Relaxed structures: Fm-3m Rh(100) on P21/m HfTe3(001)

10 cells of Rh(100) on 3 of HfTe3(001), with [01-3] along [100]; the film is strained by −1.6% and −1.7% in the plane and +1.5% along its normal. The learned potential PET-MAD placed the film on the substrate, for up to three pairs of terminations. DFT then relaxed up to 6 Å on each side of the interface, with the rest of the substrate held and the rest of the film rigid, and the same atoms of each slab alone.

The interface (Hf12Rh70Te36), relaxed in r2SCAN+rVV10:
118
Lattice="0 5.9016 0 -11.7908 0 0 0 0 44.8" pbc="T T F"
Te -10.805 0.894 7.171
Te -6.874 0.894 7.171
Te -2.944 0.894 7.171
Te -10.809 3.73 7.202
Te -6.878 3.73 7.202
Te -2.948 3.73 7.202
Hf -8.841 2.304 8.852
Hf -4.911 2.304 8.852
Hf -0.981 2.304 8.852
Te -8.842 5.257 10.01
Te -4.912 5.257 10.01
Te -0.982 5.257 10.01
Te -10.808 2.299 11.04
Te -6.878 2.299 11.04
Te -2.948 2.299 11.04
Hf -10.808 5.257 12.189
Hf -6.878 5.257 12.189
Hf -2.948 5.257 12.189
Te -8.843 3.837 13.834
Te -4.913 3.837 13.834
Te -0.983 3.837 13.834
Te -8.843 0.747 13.889
Te -4.913 0.747 13.889
Te -0.983 0.747 13.889
Te -10.808 2.324 17.228
Te -6.878 2.324 17.228
Te -2.948 2.324 17.228
Te -10.808 5.136 17.283
Te -6.878 5.136 17.283
Te -2.948 5.136 17.283
Hf -8.843 3.716 18.928
Hf -4.913 3.716 18.928
Hf -0.983 3.716 18.928
Te -8.85 0.741 20.079
Te -4.897 0.783 20.098
Te -0.996 0.806 20.101
Te -10.816 3.702 21.105
Te -6.88 3.729 21.08
Te -2.925 3.753 21.128
Hf -10.805 0.747 22.213
Hf -6.877 0.754 22.225
Hf -2.955 0.901 22.282
Te -8.855 2.238 23.744
Te -4.989 2.366 23.763
Te -1.02 5.209 23.766
Te -8.787 5.141 23.924
Te -4.888 5.301 23.891
Te -0.939 2.249 24.291
Rh -0.364 0.438 26.089
Rh -6.282 0.443 26.155
Rh -8.633 1.62 26.209
Rh -2.793 1.603 26.181
Rh -10.968 2.83 26.244
Rh -7.457 3.988 26.238
Rh -1.593 3.985 26.201
Rh -5.118 2.808 26.263
Rh -3.906 5.136 26.263
Rh -9.836 5.181 26.259
Rh -10.425 1.034 28.119
Rh -4.509 1.035 28.109
Rh -6.874 2.212 28.11
Rh -0.983 2.21 28.09
Rh -9.234 3.387 28.113
Rh -3.327 3.389 28.126
Rh -11.587 4.586 28.107
Rh -5.706 4.582 28.115
Rh -8.039 5.766 28.102
Rh -2.155 5.753 28.102
Rh -6.289 0.448 30.028
Rh -0.389 0.443 30.02
Rh -8.642 1.624 30.021
Rh -2.744 1.627 30.019
Rh -11.005 2.801 30.021
Rh -5.103 2.808 30.021
Rh -7.459 3.985 30.029
Rh -1.569 3.987 30.026
Rh -9.823 5.164 30.016
Rh -3.923 5.168 30.016
Rh -10.412 1.035 31.947
Rh -4.516 1.035 31.947
Rh -6.874 2.215 31.947
Rh -0.979 2.215 31.947
Rh -9.233 3.395 31.947
Rh -3.337 3.395 31.947
Rh -11.591 4.576 31.947
Rh -5.695 4.576 31.947
Rh -8.053 5.756 31.947
Rh -2.158 5.756 31.947
Rh -6.284 0.445 33.869
Rh -0.389 0.445 33.869
Rh -8.643 1.625 33.869
Rh -2.747 1.625 33.869
Rh -11.001 2.805 33.869
Rh -5.105 2.805 33.869
Rh -7.463 3.985 33.869
Rh -1.568 3.985 33.869
Rh -9.822 5.166 33.869
Rh -3.926 5.166 33.869
Rh -10.411 1.032 35.784
Rh -4.516 1.032 35.784
Rh -6.874 2.213 35.784
Rh -0.978 2.213 35.784
Rh -9.232 3.393 35.784
Rh -3.337 3.393 35.784
Rh -11.59 4.573 35.784
Rh -5.695 4.573 35.784
Rh -8.053 5.754 35.784
Rh -2.158 5.754 35.784
Rh -6.282 0.442 37.636
Rh -0.387 0.442 37.636
Rh -8.64 1.623 37.636
Rh -2.745 1.623 37.636
Rh -10.999 2.803 37.636
Rh -5.103 2.803 37.636
Rh -7.461 3.983 37.636
Rh -1.566 3.983 37.636
Rh -9.819 5.164 37.636
Rh -3.924 5.164 37.636

The strained slab of Fm-3m Rh(100) alone (Rh70), relaxed in r2SCAN+rVV10:
70
Lattice="0 5.9016 0 -11.7908 0 0 0 0 25.6" pbc="T T F"
Rh -6.272 0.456 7.111
Rh -0.377 0.456 7.111
Rh -8.631 1.637 7.111
Rh -2.735 1.636 7.111
Rh -10.99 2.816 7.111
Rh -5.095 2.817 7.111
Rh -7.451 3.997 7.111
Rh -1.557 3.996 7.111
Rh -9.811 5.177 7.111
Rh -3.915 5.177 7.111
Rh -10.402 1.046 8.964
Rh -4.506 1.046 8.964
Rh -6.865 2.226 8.964
Rh -0.969 2.226 8.965
Rh -9.223 3.406 8.963
Rh -3.328 3.406 8.963
Rh -11.581 4.587 8.964
Rh -5.685 4.587 8.964
Rh -8.044 5.767 8.963
Rh -2.148 5.767 8.963
Rh -6.276 0.457 10.881
Rh -0.38 0.457 10.881
Rh -8.634 1.638 10.881
Rh -2.739 1.638 10.881
Rh -10.992 2.818 10.882
Rh -5.097 2.818 10.881
Rh -7.455 3.998 10.881
Rh -1.56 3.999 10.881
Rh -9.813 5.178 10.881
Rh -3.917 5.179 10.881
Rh -10.402 1.048 12.801
Rh -4.506 1.048 12.801
Rh -6.864 2.229 12.801
Rh -0.969 2.229 12.801
Rh -9.223 3.409 12.801
Rh -3.327 3.409 12.801
Rh -11.581 4.589 12.801
Rh -5.685 4.589 12.801
Rh -8.044 5.77 12.801
Rh -2.148 5.77 12.801
Rh -6.274 0.458 14.722
Rh -0.379 0.458 14.722
Rh -8.633 1.638 14.722
Rh -2.737 1.638 14.722
Rh -10.991 2.819 14.722
Rh -5.095 2.819 14.722
Rh -7.454 3.999 14.722
Rh -1.558 3.999 14.722
Rh -9.812 5.179 14.722
Rh -3.916 5.179 14.722
Rh -10.401 1.046 16.638
Rh -4.506 1.046 16.638
Rh -6.864 2.226 16.638
Rh -0.969 2.226 16.638
Rh -9.222 3.407 16.638
Rh -3.327 3.407 16.638
Rh -11.58 4.587 16.638
Rh -5.685 4.587 16.638
Rh -8.043 5.767 16.638
Rh -2.148 5.767 16.638
Rh -6.272 0.456 18.489
Rh -0.377 0.456 18.489
Rh -8.631 1.636 18.489
Rh -2.735 1.636 18.489
Rh -10.989 2.817 18.489
Rh -5.093 2.817 18.489
Rh -7.451 3.997 18.489
Rh -1.556 3.997 18.489
Rh -9.81 5.177 18.489
Rh -3.914 5.177 18.489
